Relaxed crystal structures

PuNi2 (Fd-3m), relaxed in r2SCAN:
{"group": "Fd-3m", "origin": 2, "cell": {"a": 7.092}, "sites": [["Pu", "8a", 0.125, 0.125, 0.125], ["Ni", "16d", 0.5, 0.5, 0.5]]}

GdNi2 (Fd-3m), relaxed in BEEF-vdW:
{"group": "Fd-3m", "origin": 2, "cell": {"a": 7.268}, "sites": [["Gd", "8a", 0.125, 0.125, 0.125], ["Ni", "16d", 0.5, 0.5, 0.5]]}

NpNi2 (Fd-3m), relaxed in r2SCAN:
{"group": "Fd-3m", "origin": 2, "cell": {"a": 7.096}, "sites": [["Np", "8a", 0.125, 0.125, 0.125], ["Ni", "16d", 0.5, 0.5, 0.5]]}

FeNi2 (I41/amd), relaxed in r2SCAN:
{"group": "I4_1/amd", "origin": 2, "cell": {"a": 3.523, "c": 21.236}, "sites": [["Fe", "8e", 0, 0.25, 0.2932], ["Ni", "8e", 0, 0.25, 0.125], ["Ni", "8e", 0, 0.25, 0.7921]]}
